Relaxed point defects in VHoO4 (I41/a)

Each is one defect in a periodic cell, named by the atoms that it adds and removes. Nearby atoms may have rearranged, and its site needn't be the most stable one. Unless it was free, the lattice is the bulk crystal's, which may come from another functional.

One O vacancy (Ho10O39V10, charge +1, atomic moments summing to 0.9 μB), loosely relaxed in r2SCAN:
59
Lattice="7.5058 2.5019 -5.558 -2.5019 7.5058 -5.558 7.5058 2.5019 5.558" pbc="T T T"
O 5.805 10.034 -8.768
O 8.348 9.864 -7.884
O 6.743 7.519 -7.813
Ho 4.957 8.72 -6.979
V 7.503 6.268 -6.887
O 3.801 6.975 -6.07
O 6.242 5.491 -6
O 8.802 6.983 -5.985
O 6.411 10.432 -6.049
O 3.761 4.51 -5.078
O 8.834 4.471 -5.071
O 1.295 7.936 -5.079
O 6.274 7.991 -5.077
O 6.271 3.017 -5.033
O 8.868 9.429 -4.979
O 3.742 9.498 -5.011
V 7.173 9.428 -4.815
V 2.503 3.716 -4.18
Ho 5.049 6.246 -4.166
Ho 10.081 6.2 -4.221
Ho 10.011 11.295 -4.191
V 7.547 3.771 -4.146
Ho 0.017 6.215 -4.148
V 2.516 8.677 -4.121
O 6.685 10.171 -3.363
O 1.775 4.981 -3.259
O 6.818 5.086 -3.276
O 3.328 7.437 -3.254
O 11.738 10.069 -3.275
O 3.261 2.492 -3.23
O 10.568 7.551 -2.403
O 0.705 2.495 -2.255
O 5.761 2.476 -2.299
O 4.313 5.003 -2.275
O 9.206 5.218 -2.312
O 5.878 7.496 -2.31
O 9.217 10.041 -2.275
V 10.218 3.886 -1.716
Ho 2.484 1.24 -1.396
V 5.005 3.715 -1.375
Ho 2.538 6.213 -1.396
V 5.036 8.736 -1.418
V 9.954 8.78 -1.37
Ho 7.461 6.166 -1.29
Ho 12.487 6.242 -1.307
O 3.747 2.95 -0.456
O 6.299 4.431 -0.465
O 11.358 4.498 -0.471
O 3.799 7.968 -0.494
O 8.66 7.97 -0.53
O 6.277 9.484 -0.483
O 8.707 5.449 0.532
O 3.757 5.474 0.457
O 6.285 6.922 0.569
V 4.948 6.255 1.424
Ho 7.356 3.861 1.486
O 4.106 2.346 2.429
O 5.612 4.949 2.364
O 6.726 2.516 3.284

One Ho vacancy (Ho9O40V10, charge -3), relaxed in r2SCAN:
59
Lattice="7.5058 2.5019 -5.558 -2.5019 7.5058 -5.558 7.5058 2.5019 5.558" pbc="T T T"
O 5.764 10.002 -8.825
O 8.323 10.007 -7.907
O 6.768 7.611 -7.808
V 7.493 6.3 -6.914
Ho 4.99 8.809 -6.916
O 3.813 6.94 -6.069
O 6.242 5.499 -6.002
O 8.757 7.079 -5.994
O 3.593 9.415 -5.222
O 6.247 2.988 -5.079
O 3.829 4.476 -5.061
O 8.762 4.518 -5.077
O 1.172 8.035 -5.064
O 6.161 8.013 -5.061
O 8.792 9.525 -5.041
V 2.524 3.742 -4.166
V 7.504 3.753 -4.174
Ho 0.002 6.253 -4.166
Ho 4.997 6.258 -4.166
Ho 10.008 6.26 -4.179
V 7.49 8.734 -4.177
V 2.477 8.769 -4.167
Ho 10.001 11.256 -4.179
O 3.241 2.41 -3.284
O 1.734 5.043 -3.303
O 6.743 5.009 -3.265
O 8.224 7.428 -3.285
O 3.264 7.466 -3.304
O 11.786 10.088 -3.284
O 6.848 9.849 -3.12
O 5.755 2.496 -2.342
O 4.179 5.007 -2.349
O 9.252 5.014 -2.342
O 10.685 7.445 -2.272
O 9.322 10.074 -2.273
O 0.782 2.594 -2.213
O 5.733 7.403 -2.25
Ho 2.447 1.242 -1.426
V 4.958 3.745 -1.427
V 10.049 3.764 -1.428
Ho 7.515 6.204 -1.358
Ho 2.499 6.255 -1.392
Ho 12.558 6.266 -1.426
V 5.011 8.715 -1.355
V 10.003 8.76 -1.391
O 8.843 2.966 -0.577
O 6.159 4.547 -0.573
O 3.645 3.019 -0.535
O 11.362 4.49 -0.536
O 8.687 8.075 -0.514
O 3.748 7.933 -0.435
O 6.259 9.517 -0.442
O 8.917 5.6 0.331
O 3.71 5.488 0.517
O 6.346 7 0.498
V 5.012 6.28 1.379
O 4.26 2.594 2.274
O 5.653 5.164 2.436
O 6.713 2.41 3.348

One V vacancy (Ho10O40V9, charge -4, atomic moments summing to 0.8 μB), loosely relaxed in r2SCAN:
59
Lattice="7.5058 2.5019 -5.558 -2.5019 7.5058 -5.558 7.5058 2.5019 5.558" pbc="T T T"
O 6.158 9.967 -8.499
O 8.245 9.929 -7.892
O 6.855 7.344 -7.66
Ho 5.12 8.645 -6.918
V 7.647 6.027 -6.694
O 6.193 5.432 -5.955
O 3.79 6.96 -6.02
O 8.762 7.24 -5.961
O 3.785 4.44 -5.088
O 1.218 8.052 -5.105
O 3.824 9.476 -5.092
O 6.184 8.023 -4.973
O 8.78 9.581 -4.994
Ho 9.918 6.217 -4.28
V 2.492 3.733 -4.187
Ho 0.013 6.222 -4.186
V 2.511 8.786 -4.216
Ho 10.133 11.292 -4.249
V 7.506 8.794 -4.146
Ho 5.012 6.215 -4.015
O 3.294 2.429 -3.365
O 1.729 5.035 -3.351
O 3.178 7.501 -3.293
O 8.201 7.493 -3.241
O 11.842 10.01 -3.24
O 6.786 10.07 -3.243
O 6.377 5.029 -2.874
O 5.954 2.429 -2.379
O 0.778 2.511 -2.418
O 9.141 5.091 -2.358
O 4.034 5.053 -2.31
O 10.727 7.475 -2.289
O 9.325 10.035 -2.29
O 5.631 7.657 -2.117
V 5.263 3.883 -1.655
V 9.815 3.733 -1.55
Ho 2.542 1.363 -1.397
Ho 12.526 6.186 -1.378
Ho 2.478 6.251 -1.378
Ho 7.359 6.298 -1.417
V 10.018 8.751 -1.385
V 4.86 8.983 -1.147
O 3.963 3.063 -0.729
O 11.141 4.438 -0.683
O 8.718 8.029 -0.5
O 8.724 3.009 -0.417
O 6.258 4.524 -0.379
O 3.728 7.776 -0.419
O 6.33 9.574 -0.432
O 1.297 2.374 0.053
O 13.749 5.13 0.066
O 8.738 5.515 0.44
O 3.712 5.446 0.567
O 6.321 6.978 0.554
Ho 7.511 3.756 1.391
V 5.009 6.202 1.4
O 4.224 2.554 2.21
O 5.736 4.941 2.315
O 6.733 2.511 3.147

One interstitial Ho atom (Ho11O40V10, charge +3), loosely relaxed in r2SCAN:
61
Lattice="7.5058 2.5019 -5.558 -2.5019 7.5058 -5.558 7.5058 2.5019 5.558" pbc="T T T"
O 5.664 9.933 -8.855
O 6.765 7.571 -7.802
O 8.26 10.018 -7.829
Ho 4.942 8.731 -6.991
V 7.546 6.287 -6.926
V 2.537 6.162 -6.54
O 6.243 5.553 -6.071
O 6.27 10.382 -5.979
O 8.813 7.027 -5.936
O 3.797 7.074 -5.854
O 8.713 4.347 -5.212
O 3.732 9.579 -5.161
O 6.194 3.111 -5.15
O 3.656 4.589 -5.121
O 6.002 7.994 -5.117
O 8.681 9.659 -5.122
O 1.186 8.096 -5.002
V 7.223 8.882 -4.372
Ho 10.077 5.697 -4.338
Ho 10.002 11.586 -4.294
V 2.433 3.744 -4.191
V 7.476 3.734 -4.174
V 2.578 8.746 -4.181
Ho 5.035 6.2 -4.137
Ho -0.038 6.301 -4.097
Ho 9.949 8.618 -3.796
O 8.041 7.674 -3.398
O 11.78 9.848 -3.429
O 3.204 2.451 -3.338
O 6.838 5.056 -3.291
O 3.274 7.464 -3.265
O 6.662 10.056 -3.29
O 1.702 4.988 -3.239
O 5.758 2.554 -2.37
O 9.253 4.891 -2.356
O 0.75 2.519 -2.304
O 4.251 4.954 -2.343
O 5.698 7.401 -2.254
O 10.598 7.429 -2.117
O 9.398 9.889 -2.105
Ho 2.471 1.146 -1.474
Ho 2.516 6.23 -1.519
V 5.001 3.753 -1.382
Ho 7.54 6.273 -1.442
Ho 12.551 6.294 -1.444
V 4.968 8.708 -1.39
V 10.022 3.732 -1.328
O 3.695 2.893 -0.628
O 6.257 4.596 -0.483
O 11.297 4.605 -0.54
O 6.265 9.423 -0.514
O 3.694 7.963 -0.44
O 8.645 8.01 -0.295
O 3.846 5.326 0.382
O 8.749 5.455 0.4
O 6.457 7.014 0.458
V 5.21 6.173 1.205
Ho 7.478 3.773 1.353
O 4.36 2.541 2.278
O 5.781 4.988 2.273
O 6.76 2.488 3.254

One interstitial Ho atom (Ho11O40V10, charge +2, atomic moments summing to 1 μB), loosely relaxed in r2SCAN:
61
Lattice="7.5058 2.5019 -5.558 -2.5019 7.5058 -5.558 7.5058 2.5019 5.558" pbc="T T T"
O 5.652 9.942 -8.873
O 6.736 7.532 -7.863
O 8.243 9.996 -7.844
V 7.532 6.254 -6.988
Ho 4.927 8.718 -6.995
V 2.547 6.123 -6.407
O 6.267 5.513 -6.086
O 8.788 6.997 -6.029
O 6.275 10.39 -5.982
O 3.932 7.056 -5.92
O 6.177 3.131 -5.151
O 8.801 4.369 -5.154
O 6.078 7.977 -5.155
O 3.589 4.649 -5.136
O 3.751 9.548 -5.134
O 8.734 9.602 -5.122
O 1.295 7.924 -5.05
V 7.291 8.829 -4.373
Ho 10.024 5.873 -4.27
Ho 10.004 11.604 -4.286
V 7.497 3.746 -4.206
V 2.397 3.757 -4.19
Ho 5.035 6.217 -4.156
V 2.569 8.718 -4.184
Ho -0.061 6.277 -4.142
Ho 9.971 8.747 -3.544
O 8.125 7.58 -3.447
O 11.827 9.931 -3.424
O 3.224 2.51 -3.326
O 6.832 5.052 -3.314
O 6.715 10.009 -3.295
O 1.683 5.006 -3.246
O 3.289 7.46 -3.249
O 5.755 2.572 -2.36
O 0.766 2.477 -2.337
O 9.222 4.883 -2.343
O 4.245 4.981 -2.312
O 5.736 7.441 -2.296
O 10.605 7.323 -2.134
O 9.406 10.065 -2.051
Ho 2.498 6.238 -1.468
Ho 12.499 6.294 -1.466
Ho 2.545 1.145 -1.446
V 4.988 3.752 -1.371
Ho 7.532 6.261 -1.445
V 4.966 8.731 -1.428
V 10.01 3.721 -1.349
O 3.715 2.912 -0.535
O 6.236 4.572 -0.465
O 11.268 4.595 -0.521
O 3.697 8.006 -0.473
O 6.219 9.476 -0.517
O 8.531 7.954 -0.372
O 3.765 5.408 0.447
O 8.713 5.445 0.432
O 6.383 7.01 0.404
V 5.177 6.186 1.222
Ho 7.49 3.736 1.367
O 4.285 2.48 2.26
O 5.775 4.975 2.257
O 6.734 2.501 3.218

One interstitial V atom (Ho10O40V11, charge +5), loosely relaxed in r2SCAN:
61
Lattice="7.5058 2.5019 -5.558 -2.5019 7.5058 -5.558 7.5058 2.5019 5.558" pbc="T T T"
O 5.767 10.052 -8.773
O 6.755 7.669 -7.909
O 8.262 9.986 -7.835
Ho 4.962 8.821 -6.937
O 6.229 5.568 -6.102
O 8.712 7.002 -6.087
O 3.696 7.051 -6.056
O -1.289 7.289 -5.829
O 8.694 4.777 -5.07
O 1.247 8.113 -5.055
O 6.206 2.933 -5.032
O 3.766 4.453 -5.049
V 7.635 6.404 -4.984
O 3.868 9.447 -5.04
O 8.664 9.461 -5.018
O 6.433 7.817 -4.871
V 7.518 3.648 -4.224
Ho 0.103 6.341 -4.183
V 2.46 3.74 -4.142
Ho 4.741 6.225 -4.132
V 2.577 8.742 -4.148
Ho 9.895 11.301 -4.089
Ho 10.391 6.182 -4.046
V 7.589 8.927 -3.859
O 6.774 5.146 -3.534
O 8.373 7.188 -3.485
O 1.804 5.079 -3.288
O 6.707 10.231 -3.27
O 3.247 2.529 -3.18
O 3.271 7.514 -3.158
O 11.668 10.079 -3.242
O 8.997 9.766 -2.462
O 0.734 2.576 -2.423
O 5.765 2.519 -2.317
O 9.34 4.977 -2.282
O 4.303 5.113 -2.261
O 6.041 7.788 -2.25
V -0.662 3.493 -2.163
O 10.805 7.438 -2.221
Ho 2.486 1.394 -1.351
V 5.011 3.788 -1.405
Ho 2.476 6.25 -1.402
Ho 7.576 6.207 -1.39
V 10.003 8.716 -1.413
V 9.997 3.698 -1.342
Ho 12.426 6.109 -1.249
V 5.117 8.832 -1.246
O 8.714 2.935 -0.459
O 3.783 3.032 -0.459
O 6.299 4.518 -0.526
O 8.757 7.993 -0.499
O 11.299 4.402 -0.413
O 3.905 7.844 -0.304
O 6.325 7.131 0.411
O 3.682 5.484 0.472
O 8.731 5.49 0.469
V 4.8 6.65 1.046
Ho 7.466 3.757 1.298
O 5.767 5.248 2.252
O 4.481 2.534 2.38
O 6.826 2.52 3.415

One interstitial V atom (Ho10O40V11, charge +4, atomic moments summing to 0.9 μB), loosely relaxed in r2SCAN:
61
Lattice="7.5058 2.5019 -5.558 -2.5019 7.5058 -5.558 7.5058 2.5019 5.558" pbc="T T T"
O 5.775 10.026 -8.794
O 6.767 7.657 -7.909
O 8.245 9.991 -7.819
Ho 4.988 8.813 -6.926
O 6.21 5.549 -6.133
O 8.765 6.953 -6.086
O 3.71 7.057 -6.04
O 6.252 2.964 -5.048
O 3.777 4.467 -5.037
O 8.691 4.667 -5.035
V 7.612 6.407 -5.01
O 1.239 8.102 -5.049
O 3.858 9.46 -5.034
O 8.725 9.496 -5.025
O 6.385 7.876 -4.931
Ho 0.091 6.338 -4.188
V 2.474 3.748 -4.14
V 7.489 3.707 -4.14
Ho 10.316 6.196 -4.052
Ho 4.738 6.273 -4.101
V 2.553 8.764 -4.148
Ho 9.928 11.324 -4.09
V 7.582 8.885 -3.96
O 6.747 5.214 -3.491
O 8.35 7.287 -3.425
O 1.798 5.086 -3.294
O 3.256 2.527 -3.186
O 11.7 10.086 -3.237
O 6.713 10.15 -3.233
O 3.219 7.527 -3.148
O 0.753 2.55 -2.428
O 9.095 9.876 -2.418
O 5.802 2.561 -2.325
O 9.302 4.978 -2.278
O 5.871 7.633 -2.283
V -0.643 3.477 -2.159
O 4.275 5.094 -2.247
O 10.808 7.459 -2.234
Ho 2.49 1.361 -1.362
V 5.014 3.794 -1.383
Ho 2.452 6.229 -1.381
Ho 7.564 6.24 -1.392
V 10.009 8.745 -1.414
V 10.002 3.719 -1.335
Ho 12.437 6.146 -1.263
V 5.092 8.804 -1.3
O 6.307 4.525 -0.513
O 8.751 8.014 -0.512
O 8.732 2.942 -0.441
O 3.8 3.01 -0.443
O 11.307 4.432 -0.422
O 6.306 9.644 -0.407
O 3.906 7.847 -0.281
O 6.343 7.094 0.433
O 3.695 5.471 0.478
O 8.747 5.498 0.466
V 4.805 6.647 1.048
Ho 7.5 3.742 1.315
O 5.783 5.224 2.265
O 4.424 2.543 2.376
O 6.794 2.52 3.384

O in place of one Ho atom (Ho9O41V10, charge +1), loosely relaxed in r2SCAN:
60
Lattice="7.5058 2.5019 -5.558 -2.5019 7.5058 -5.558 7.5058 2.5019 5.558" pbc="T T T"
O 5.714 10.047 -8.71
O 6.72 7.706 -7.816
O 8.238 10.022 -7.81
V 7.16 6.128 -7.237
Ho 4.859 8.772 -6.923
O 3.729 6.945 -6.06
O 6.241 5.483 -5.951
O 8.578 7.101 -5.988
O 3.639 9.461 -5.153
O 6.266 2.953 -5.062
O 8.757 9.528 -5.108
O 3.807 4.439 -4.999
O 8.781 4.496 -4.999
O 1.197 8.042 -5.009
O 6.124 8.08 -5.018
V 7.821 8.121 -4.787
Ho -0.033 6.31 -4.162
Ho 10.003 11.208 -4.16
V 2.499 3.788 -4.104
V 7.479 3.766 -4.129
Ho 10.108 6.161 -4.117
Ho 4.955 6.265 -4.124
V 2.519 8.762 -4.135
O 3.142 2.317 -3.324
O 1.718 5.088 -3.279
O 8.277 7.372 -3.343
O 6.71 5.025 -3.235
O 3.249 7.461 -3.24
O 11.727 10.062 -3.248
O 5.63 2.449 -2.31
O 4.165 4.967 -2.322
O 9.271 5.033 -2.27
O 10.746 7.445 -2.27
O 5.75 7.466 -2.267
O 9.136 9.968 -2.299
O 0.881 2.64 -2.197
V 4.964 3.745 -1.366
V 10.093 3.832 -1.396
Ho 7.43 6.227 -1.363
Ho 12.59 6.23 -1.378
Ho 2.541 6.26 -1.397
V 9.953 8.718 -1.407
Ho 2.489 1.287 -1.29
V 5.01 8.734 -1.332
O 3.626 3.036 -0.477
O 6.198 4.511 -0.531
O 11.341 4.514 -0.496
O 8.707 7.959 -0.474
O 6.344 9.508 -0.502
O 8.683 3.052 -0.423
O 3.712 7.954 -0.444
O 8.852 5.58 0.411
O 6.267 7.015 0.53
O 3.789 5.465 0.579
O 8.384 3.533 0.984
V 5.02 6.285 1.462
O 9.211 3.117 1.792
O 4.292 2.539 2.385
O 5.87 5.269 2.627
O 6.835 2.458 3.316

O in place of one Ho atom (Ho9O41V10, charge -1), loosely relaxed in r2SCAN:
60
Lattice="7.5058 2.5019 -5.558 -2.5019 7.5058 -5.558 7.5058 2.5019 5.558" pbc="T T T"
O 5.707 9.972 -8.803
O 6.766 7.594 -7.829
O 8.117 10.049 -7.68
Ho 4.929 8.663 -6.968
V 7.51 6.306 -6.912
O 6.245 5.544 -5.996
O 3.787 6.915 -6.031
O 8.761 7.107 -5.981
O 3.372 9.458 -5.452
O 6.257 2.998 -5.084
O 8.746 4.506 -5.082
O 6.138 8.05 -5.086
O 8.707 9.613 -5.089
O 3.931 4.472 -4.958
O 1.07 8.039 -4.967
V 2.562 3.744 -4.198
V 7.499 3.754 -4.155
Ho 9.993 6.252 -4.199
V 7.474 8.743 -4.192
V 2.431 8.773 -4.206
Ho 10.004 11.265 -4.201
Ho -0.038 6.246 -4.131
Ho 5.029 6.268 -4.133
O 3.202 2.39 -3.331
O 1.799 5.035 -3.289
O 6.795 5.049 -3.254
O 3.207 7.494 -3.298
O 8.26 7.468 -3.295
O 11.743 10.052 -3.29
O 6.818 9.854 -3.152
O 5.706 2.532 -2.381
O 9.288 4.978 -2.372
O 5.728 7.427 -2.272
O 9.316 10.099 -2.257
O 0.766 2.595 -2.221
O 10.68 7.425 -2.25
O 4.406 4.967 -2.095
Ho 2.372 1.194 -1.44
Ho 2.502 6.25 -1.356
Ho 12.623 6.318 -1.435
Ho 7.565 6.355 -1.411
V 4.984 8.715 -1.355
V 9.996 8.764 -1.402
V 4.994 3.581 -1.261
V 10.019 3.913 -1.277
O 3.549 2.953 -0.593
O 11.442 4.559 -0.591
O 8.478 3.067 -0.486
O 6.561 4.427 -0.501
O 8.692 8.115 -0.483
O 3.733 7.909 -0.426
O 6.246 9.473 -0.434
O 9.117 5.594 0.117
O 7.516 3.755 0.361
O 3.791 5.399 0.479
O 6.358 6.958 0.475
V 5.022 6.272 1.373
O 4.285 2.608 2.231
O 5.678 5.159 2.411
O 6.725 2.422 3.34

O in place of one Ho atom (Ho9O41V10, charge -3), loosely relaxed in r2SCAN:
60
Lattice="7.5058 2.5019 -5.558 -2.5019 7.5058 -5.558 7.5058 2.5019 5.558" pbc="T T T"
O 5.788 10.033 -8.763
O 8.415 10.058 -7.976
O 6.764 7.66 -7.765
V 7.486 6.324 -6.915
Ho 5.015 9.004 -6.792
O 3.817 6.977 -6.05
O 6.257 5.515 -5.992
O 8.728 7.105 -5.965
O 6.707 10.352 -6.04
O 3.486 9.388 -5.167
O 6.26 2.986 -5.05
O 3.847 4.515 -5.056
O 8.74 4.508 -5.043
O 1.127 7.996 -5.045
O 6.147 8.04 -5.022
O 8.917 9.48 -4.955
Ho -0.042 6.231 -4.152
Ho 5.008 6.311 -4.169
V 7.518 8.75 -4.179
V 2.562 3.822 -4.113
V 7.49 3.76 -4.124
Ho 9.975 6.282 -4.137
V 2.405 8.73 -4.103
Ho 10.059 11.219 -4.144
O 6.717 5.035 -3.266
O 1.696 5.089 -3.298
O 8.189 7.43 -3.264
O 3.296 7.477 -3.26
O 11.82 10.092 -3.265
O 3.402 2.56 -3.127
O 6.864 9.872 -3.132
O 4.061 5.032 -2.392
O 5.767 2.447 -2.349
O 9.279 5.043 -2.296
O 10.7 7.487 -2.269
O 0.826 2.632 -2.203
O 5.734 7.37 -2.218
O 9.302 10.085 -2.227
V 4.621 3.558 -1.682
Ho 2.373 1.17 -1.382
V 10.175 3.802 -1.45
Ho 2.477 6.287 -1.357
Ho 12.582 6.291 -1.412
V 5.002 8.685 -1.353
V 10.007 8.776 -1.352
Ho 7.515 6.104 -1.309
O 5.891 4.464 -0.76
O 7.228 3.924 -0.685
O 3.506 2.953 -0.529
O 11.458 4.489 -0.513
O 8.701 8.037 -0.489
O 3.762 7.913 -0.407
O 6.243 9.464 -0.412
O 9.026 5.583 0.411
O 3.743 5.444 0.537
O 6.363 6.906 0.526
V 5.009 6.255 1.427
O 4.22 2.596 2.319
O 5.696 5.15 2.474
O 6.729 2.415 3.373

O in place of one Ho atom (Ho9O41V10, charge -5), relaxed in r2SCAN:
60
Lattice="7.5058 2.5019 -5.558 -2.5019 7.5058 -5.558 7.5058 2.5019 5.558" pbc="T T T"
O 5.784 10.012 -8.818
O 8.393 10.021 -7.947
O 6.758 7.669 -7.784
V 7.47 6.34 -6.889
Ho 4.991 8.853 -6.876
O 6.428 10.442 -6.19
O 3.818 6.946 -6.075
O 6.239 5.483 -5.988
O 8.739 7.134 -5.964
O 3.503 9.399 -5.256
O 6.261 2.971 -5.079
O 3.869 4.477 -5.071
O 8.751 4.533 -5.078
O 1.132 8.027 -5.075
O 6.143 7.993 -5.051
O 8.817 9.544 -5.018
V 2.549 3.755 -4.157
V 7.506 3.751 -4.17
Ho 0.004 6.257 -4.163
Ho 4.997 6.251 -4.164
Ho 9.998 6.263 -4.18
V 2.447 8.748 -4.154
V 7.506 8.713 -4.181
Ho 10.014 11.252 -4.18
O 3.265 2.391 -3.289
O 6.725 4.996 -3.259
O 1.71 5.057 -3.321
O 3.292 7.445 -3.323
O 8.23 7.394 -3.27
O 11.787 10.119 -3.271
O 6.853 9.774 -3.083
O 5.772 2.485 -2.352
O 4.121 4.991 -2.382
O 9.234 5.024 -2.356
O 10.696 7.445 -2.268
O 9.316 10.071 -2.267
O 0.814 2.662 -2.162
O 5.745 7.34 -2.227
Ho 2.415 1.237 -1.453
V 4.913 3.722 -1.457
V 10.102 3.79 -1.465
Ho 12.594 6.267 -1.452
Ho 2.501 6.255 -1.388
V 10.005 8.757 -1.388
Ho 7.519 6.162 -1.327
V 5.037 8.67 -1.331
O 3.585 3.013 -0.556
O 11.428 4.494 -0.555
O 6.087 4.565 -0.616
O 8.687 8.063 -0.517
O 3.768 7.877 -0.404
O 6.266 9.53 -0.428
O 9 5.604 0.298
O 3.697 5.466 0.538
O 6.365 7.014 0.507
O 7.538 3.72 1.347
V 5.001 6.3 1.377
O 4.237 2.61 2.27
O 5.653 5.234 2.473
O 6.686 2.338 3.396

O in place of one Ho atom (Ho9O41V10, charge -2, atomic moments summing to 0.8 μB), loosely relaxed in r2SCAN:
60
Lattice="7.5058 2.5019 -5.558 -2.5019 7.5058 -5.558 7.5058 2.5019 5.558" pbc="T T T"
O 5.764 10.038 -8.741
O 8.383 10.051 -7.932
O 6.787 7.633 -7.771
V 7.517 6.3 -6.916
Ho 5.031 8.887 -6.825
O 3.835 6.969 -6.055
O 6.276 5.497 -6.003
O 8.76 7.081 -5.97
O 6.628 10.364 -6.007
O 3.819 4.512 -5.05
O 3.559 9.396 -5.141
O 6.25 2.994 -5.035
O 8.756 4.496 -5.039
O 1.156 8.006 -5.039
O 6.167 8.013 -5.033
O 8.911 9.485 -4.974
Ho 5.019 6.302 -4.167
V 7.511 8.767 -4.194
Ho 10.08 11.206 -4.16
V 2.524 3.827 -4.134
V 7.491 3.767 -4.121
Ho -0.044 6.26 -4.129
Ho 9.971 6.282 -4.122
V 2.438 8.745 -4.107
O 6.733 5.045 -3.251
O 1.714 5.106 -3.306
O 3.292 7.471 -3.252
O 8.203 7.464 -3.259
O 11.827 10.073 -3.251
O 6.848 9.89 -3.153
O 3.41 2.56 -3.125
O 4.107 5.028 -2.365
O 5.774 2.431 -2.318
O 9.248 5.036 -2.259
O 10.699 7.484 -2.264
O 0.863 2.626 -2.225
O 5.736 7.394 -2.236
O 9.305 10.093 -2.234
V 4.505 3.46 -1.794
Ho 2.353 1.129 -1.371
V 10.136 3.788 -1.409
Ho 2.476 6.292 -1.352
Ho 12.575 6.28 -1.411
V 4.987 8.692 -1.359
V 10.018 8.788 -1.361
Ho 7.543 6.257 -1.345
O 5.891 4.513 -0.756
O 7.113 3.988 -0.713
O 3.548 2.936 -0.523
O 11.425 4.492 -0.488
O 8.708 8.066 -0.484
O 3.755 7.917 -0.412
O 6.238 9.456 -0.41
O 8.968 5.588 0.42
O 3.766 5.433 0.54
O 6.379 6.916 0.525
V 5.036 6.245 1.426
O 4.226 2.602 2.309
O 5.72 5.122 2.454
O 6.735 2.428 3.364

O in place of one Ho atom (Ho9O41V10, charge -4, atomic moments summing to 0.9 μB), loosely relaxed in r2SCAN:
60
Lattice="7.5058 2.5019 -5.558 -2.5019 7.5058 -5.558 7.5058 2.5019 5.558" pbc="T T T"
O 5.839 10.022 -8.762
O 8.435 10.053 -7.967
O 6.744 7.666 -7.761
V 7.469 6.336 -6.913
Ho 4.997 9.075 -6.8
O 6.235 5.527 -6
O 3.801 6.981 -6.044
O 8.712 7.105 -5.961
O 6.729 10.358 -6.025
O 3.467 9.401 -5.172
O 6.277 2.988 -5.072
O 3.852 4.511 -5.079
O 8.712 4.494 -5.021
O 1.118 7.987 -5.035
O 6.143 8.048 -5.011
O 8.922 9.472 -4.948
Ho -0.041 6.223 -4.151
V 7.519 8.752 -4.175
V 7.475 3.738 -4.09
V 2.592 3.843 -4.077
Ho 4.99 6.295 -4.149
Ho 9.964 6.272 -4.142
V 2.394 8.738 -4.106
Ho 10.074 11.227 -4.129
O 1.662 5.092 -3.287
O 6.729 5.057 -3.279
O 8.193 7.433 -3.259
O 3.299 7.502 -3.263
O 11.822 10.054 -3.282
O 3.389 2.537 -3.126
O 6.865 9.882 -3.129
O 4.047 5.057 -2.456
O 5.84 2.435 -2.43
O 9.288 5.04 -2.279
O 10.704 7.482 -2.273
O 0.808 2.632 -2.189
O 5.747 7.395 -2.222
O 9.299 10.084 -2.222
V 4.6 3.511 -1.668
Ho 2.372 1.185 -1.374
V 10.195 3.796 -1.444
Ho 2.523 6.251 -1.381
Ho 12.577 6.298 -1.414
V 5.006 8.695 -1.36
V 10.005 8.772 -1.354
Ho 7.496 6.064 -1.292
O 5.875 4.501 -0.784
O 7.233 3.924 -0.688
O 3.466 2.932 -0.486
O 11.476 4.488 -0.511
O 8.701 8.039 -0.491
O 3.776 7.908 -0.413
O 6.248 9.467 -0.416
O 9.049 5.609 0.444
O 3.726 5.436 0.532
O 6.375 6.912 0.528
V 5.013 6.233 1.402
O 4.211 2.596 2.329
O 5.697 5.128 2.452
O 6.724 2.425 3.366

O in place of one Ho atom (Ho9O41V10, charge +2, atomic moments summing to 0.8 μB), loosely relaxed in r2SCAN:
60
Lattice="7.5058 2.5019 -5.558 -2.5019 7.5058 -5.558 7.5058 2.5019 5.558" pbc="T T T"
O 5.731 10.02 -8.709
O 6.681 7.603 -7.815
O 8.199 9.966 -7.781
V 7.466 6.324 -6.928
Ho 4.969 8.791 -6.924
O 3.7 6.988 -6.111
O 6.195 5.607 -5.969
O 8.744 7.058 -5.998
O 3.805 4.527 -5.068
O 1.168 7.965 -5.054
O 3.608 9.406 -5.144
O 8.798 9.528 -5.072
O 6.27 2.99 -5.039
O 8.745 4.5 -5.015
O 6.184 8.162 -5.035
Ho 5.03 6.322 -4.17
Ho 10.009 6.25 -4.214
V 2.478 8.671 -4.179
V 7.591 8.689 -4.183
Ho 10.003 11.248 -4.181
V 7.492 3.757 -4.094
Ho -0.079 6.235 -4.146
V 2.802 3.943 -3.842
O 3.186 2.38 -3.26
O 3.208 7.381 -3.302
O 8.269 7.389 -3.292
O 11.69 10.054 -3.266
O 1.604 5.017 -3.248
O 6.655 4.995 -3.225
O 6.952 9.823 -3.033
O 3.99 4.808 -2.514
O 5.694 2.372 -2.291
O 9.188 5.122 -2.341
O 5.693 7.363 -2.256
O 10.877 7.445 -2.346
O 9.125 9.964 -2.341
O 0.613 2.516 -2.201
V 10.437 4.081 -1.774
V 4.921 3.653 -1.44
Ho 2.471 6.242 -1.372
Ho 7.42 6.217 -1.413
Ho 12.766 6.285 -1.368
V 9.991 8.695 -1.446
Ho 2.355 1.255 -1.327
V 5 8.688 -1.349
O 6.083 4.514 -0.624
O 3.659 2.963 -0.478
O 11.41 4.609 -0.504
O 8.79 7.915 -0.517
O 8.944 3.364 -0.386
O 3.729 7.939 -0.424
O 6.255 9.441 -0.414
O 3.687 5.494 0.434
O 8.85 5.454 0.421
O 6.299 6.922 0.534
O 8.542 4.152 0.632
V 4.905 6.319 1.332
O 5.553 5.092 2.397
O 4.102 2.363 2.471
O 6.762 2.376 3.289
